Relaxed structures: In0.875Al0.0625Ga0.0625As/GaSb on GaSb(001)

Each layer is strained to the substrate's lattice, and an alloy is one quasirandom cell.

A superlattice of the two layers (Al2As24Ga25In21Sb24), relaxed in r2SCAN:
96
Lattice="8.6394 0 0 0 8.6394 0 0 0 36.1762" pbc="T T T"
In 0.001 0.004 0.709
In 4.319 0.004 0.701
In 0 4.315 0.706
Al 4.317 4.315 0.73
As 2.255 4.307 2.134
As 6.383 4.314 2.12
As 2.161 0.013 2.217
As 6.478 0.006 2.205
In 2.177 2.178 3.726
In 6.463 2.179 3.695
In 2.175 6.463 3.677
In 6.463 6.461 3.674
As 4.34 2.159 5.246
As 8.62 2.168 5.218
As 4.321 6.479 5.196
As 8.636 6.469 5.168
In 4.343 4.342 6.724
In 8.614 4.341 6.716
In 4.342 8.616 6.73
In 8.612 8.615 6.724
As 2.166 -0.001 8.207
As 2.158 4.32 8.179
As 6.479 4.418 8.271
As 6.467 8.534 8.3
In 2.183 2.176 9.696
In 6.46 2.172 9.696
In 2.178 6.463 9.695
Ga 6.459 6.456 9.7
As 8.538 6.478 11.067
As 0.001 2.157 11.156
As 4.323 2.259 11.243
As 4.417 6.381 11.154
Al 4.343 4.338 12.604
In 8.62 4.342 12.612
In 4.341 8.617 12.611
In 8.617 8.613 12.614
As 2.266 4.345 13.989
As 6.374 4.324 14.036
As 2.161 8.622 14.089
As 6.478 8.638 14.138
In 2.182 2.189 15.544
In 6.46 2.189 15.592
In 2.182 6.456 15.583
In 6.459 6.454 15.601
As 0.013 2.184 17.078
As 4.309 2.166 17.124
As 0.006 6.458 17.094
As 4.316 6.476 17.141
Ga 0.005 0.005 18.385
Ga 4.316 0.005 18.43
Ga 0.005 4.318 18.423
Ga 4.316 4.317 18.44
Sb 2.15 0.002 19.938
Sb 6.491 0.004 19.93
Sb 6.485 4.318 19.946
Sb 2.156 4.32 19.955
Ga 2.156 2.158 21.468
Ga 6.485 2.158 21.463
Ga 2.156 6.484 21.466
Ga 6.485 6.484 21.459
Sb 0 2.159 22.995
Sb 4.322 2.158 22.988
Sb -0.001 6.482 22.993
Sb 4.322 6.483 22.986
Ga 0 0 24.517
Ga 4.321 0 24.516
Ga 0 4.321 24.517
Ga 4.321 4.321 24.515
Sb 2.16 0 26.039
Sb 6.481 0 26.04
Sb 2.159 4.321 26.042
Sb 6.482 4.32 26.044
Ga 2.158 2.158 27.567
Ga 6.483 2.157 27.568
Ga 2.158 6.483 27.567
Ga 6.483 6.483 27.568
Sb 0 2.152 29.099
Sb 4.32 2.158 29.085
Sb 0.001 6.488 29.099
Sb 4.32 6.482 29.085
Ga 0 0 30.648
Ga 4.32 0 30.612
Ga 0 4.321 30.611
Ga 4.32 4.32 30.602
Sb 2.164 4.32 32.124
Sb 6.476 4.321 32.126
Sb 2.181 0 32.161
Sb 6.458 0 32.162
Ga 2.185 2.177 33.67
Ga 6.454 2.177 33.672
Ga 2.185 6.463 33.671
Ga 6.454 6.463 33.675
Sb 0.001 2.159 35.138
Sb 0.003 6.479 35.144
Sb 4.319 2.253 35.231
Sb 4.317 6.386 35.237
